Relaxed surfaces of Fe2Co (P-3m1)

Miller indices refer to the conventional cell with roughly a = 4.0 Å, c = 4.9 Å. A slab's termination, or an adsorbate's site, needn't be the most stable one. Unless it was free, the lattice is the bulk crystal's, which may come from another functional.

A (01-12) slab (12 Co and 24 Fe atoms, net moment 88.3 μB), relaxed in r2SCAN:
36
Lattice="4.0097 0 0 0 8.5104 0 0 0 24.18" pbc="T T F"
Fe 0 8.494 6.952
Fe 2.005 1.45 7.1
Fe 2.005 4.252 7.072
Co 0 5.666 7.143
Fe 2.005 7.049 7.109
Co 0 2.835 7.164
Fe 0 1.398 9.072
Fe 2.005 2.83 9.083
Fe 0 4.257 9.079
Co 2.005 5.663 9.084
Fe 0 7.092 9.059
Co 2.005 8.502 9.06
Fe 2.005 1.41 11.09
Co 0 2.828 11.088
Fe 2.005 4.248 11.101
Fe 0 5.672 11.091
Fe 2.005 7.087 11.085
Co 0 8.501 11.081
Fe 0 1.411 13.079
Co 2.005 2.831 13.092
Fe 0 4.249 13.09
Co 2.005 5.667 13.1
Fe 0 7.081 13.095
Fe 2.005 8.497 13.089
Fe 2.005 1.402 15.101
Fe 0 2.828 15.097
Fe 2.005 4.26 15.108
Co 0 5.667 15.12
Fe 2.005 7.076 15.121
Co 0 8.505 15.096
Co 2.005 2.824 17.016
Co 2.005 8.503 17.037
Fe 0 1.406 17.108
Fe 0 4.209 17.08
Fe 0 7.12 17.071
Fe 2.005 5.675 17.228

A (01-11) slab (16 Co and 32 Fe atoms, net moment 118.2 μB), relaxed in r2SCAN:
48
Lattice="4.0097 0 0 0 12.0419 0 0 0 25.4871" pbc="T T F"
Fe 0 0.069 7.179
Fe 2.005 1.483 7.622
Fe 0 7.326 7.661
Co 0 2.718 8.13
Co 2.005 8.691 8.103
Fe 2.005 4.078 8.486
Fe 0 9.99 8.523
Co 2.005 11.364 8.866
Co 0 5.33 9.014
Fe 2.005 6.649 9.331
Fe 0 0.663 9.426
Fe 2.005 2.021 9.92
Fe 0 8.003 9.897
Fe 0 3.351 10.403
Fe 2.005 9.359 10.366
Co 0 10.693 10.841
Co 2.005 4.675 10.857
Fe 0 6.011 11.338
Fe 2.005 12.034 11.302
Co 0 1.329 11.808
Co 2.005 7.346 11.784
Fe 2.005 2.668 12.294
Fe 0 8.68 12.27
Fe 2.005 10.027 12.722
Fe 0 4.004 12.765
Fe 2.005 5.352 13.218
Fe 0 11.364 13.193
Co 2.005 0.661 13.679
Co 0 6.686 13.703
Fe 2.005 8.021 14.149
Fe 0 1.997 14.185
Co 2.005 3.339 14.646
Co 0 9.357 14.63
Fe 0 4.673 15.121
Fe 2.005 10.681 15.084
Fe 2.005 6.029 15.59
Fe 0 12.011 15.567
Fe 2.005 1.327 16.062
Fe 0 7.382 16.157
Co 2.005 8.702 16.473
Co 0 2.668 16.621
Fe 2.005 4.042 16.964
Fe 0 9.954 17.002
Co 0 5.341 17.384
Co 2.005 11.314 17.357
Fe 2.005 6.706 17.826
Fe 0 0.507 17.865
Fe 2.005 1.921 18.309

A (12-32) slab (18 Co and 36 Fe atoms, net moment 134.8 μB), relaxed in r2SCAN:
54
Lattice="6.3459 0 0 1.2789 9.3203 0 0 0 23.4062" pbc="T T F"
Fe 0.728 1.997 7.143
Fe 5.152 3.56 7.066
Fe 5.806 8.253 7.128
Co 2.593 0.46 7.234
Fe 3.213 5.096 7.15
Co 1.315 6.687 7.205
Fe 3.79 7.262 8.144
Co 5.067 1.054 8.204
Fe 3.161 2.598 8.193
Co 1.247 4.138 8.205
Fe 5.701 5.708 8.183
Fe 1.873 8.818 8.18
Fe 1.265 1.553 9.383
Fe 5.696 3.109 9.386
Co 3.805 4.661 9.385
Fe 1.91 6.217 9.388
Co 6.341 7.762 9.384
Fe 4.453 9.309 9.401
Fe 5.7 0.515 10.539
Co 3.8 2.072 10.542
Fe 1.903 3.628 10.542
Fe 6.34 5.178 10.537
Fe 4.438 6.728 10.544
Co 2.537 8.281 10.541
Fe 1.894 1.032 11.706
Co 6.34 2.586 11.697
Fe 4.44 4.139 11.703
Co 2.54 5.692 11.709
Fe 6.986 7.246 11.7
Fe 5.079 8.799 11.703
Fe 4.442 1.55 12.863
Fe 2.54 3.099 12.87
Fe 6.977 4.649 12.864
Co 5.08 6.205 12.864
Fe 3.179 7.762 12.867
Co 7.621 9.317 12.865
Co 2.538 0.516 14.022
Fe 0.624 2.06 14.018
Co 5.075 3.617 14.021
Fe 3.183 5.168 14.02
Fe 1.268 6.724 14.024
Fe 5.706 8.289 14.005
Fe 3.179 2.57 15.223
Co 1.287 4.139 15.201
Fe 5.718 5.679 15.213
Co 3.813 7.223 15.202
Fe 1.939 8.78 15.226
Fe 5.09 1.016 15.262
Co 1.219 1.591 16.201
Co 6.286 7.818 16.172
Fe 3.074 0.025 16.278
Fe 5.667 3.182 16.256
Fe 3.727 4.717 16.34
Fe 1.805 6.281 16.264

A (10-14) slab (18 Co and 36 Fe atoms, net moment 134.7 μB), relaxed in r2SCAN:
54
Lattice="4.0097 0 0 0 14.7352 0 0 0 23.419" pbc="T T F"
Fe 2.005 2.55 7.136
Fe 2.005 5.027 7.071
Fe 2.005 12.385 7.149
Fe 2.005 7.487 7.16
Co 2.005 9.903 7.184
Co 2.005 0.093 7.256
Fe 0 1.633 8.182
Fe 0 4.091 8.199
Co 0 6.549 8.197
Fe 0 9.012 8.187
Co 0 11.458 8.21
Fe 0 13.888 8.19
Fe 2.005 0.839 9.42
Co 2.005 3.287 9.387
Fe 2.005 5.733 9.384
Co 2.005 8.193 9.392
Fe 2.005 10.645 9.385
Fe 2.005 13.104 9.392
Co 0 4.92 10.542
Fe 0 7.371 10.54
Fe 0 9.823 10.542
Co 0 0.01 10.556
Fe 0 2.466 10.554
Fe 0 12.288 10.55
Co 2.005 1.65 11.717
Fe 2.005 4.102 11.703
Fe 2.005 6.557 11.71
Fe 2.005 9.012 11.716
Co 2.005 11.464 11.702
Fe 2.005 13.925 11.71
Fe 0 0.826 12.869
Fe 0 3.291 12.877
Fe 0 5.743 12.879
Co 0 8.195 12.877
Fe 0 10.648 12.865
Co 0 13.104 12.863
Fe 2.005 0.01 14.027
Fe 2.005 2.469 14.035
Co 2.005 4.921 14.027
Fe 2.005 7.381 14.035
Co 2.005 9.827 14.032
Fe 2.005 12.275 13.999
Co 0 1.657 15.209
Fe 0 4.103 15.232
Co 0 6.565 15.222
Fe 0 9.023 15.22
Fe 0 11.482 15.237
Fe 0 13.961 15.229
Co 2.005 3.212 16.235
Co 2.005 13.021 16.163
Fe 2.005 0.729 16.27
Fe 2.005 5.628 16.259
Fe 2.005 8.087 16.349
Fe 2.005 10.564 16.283
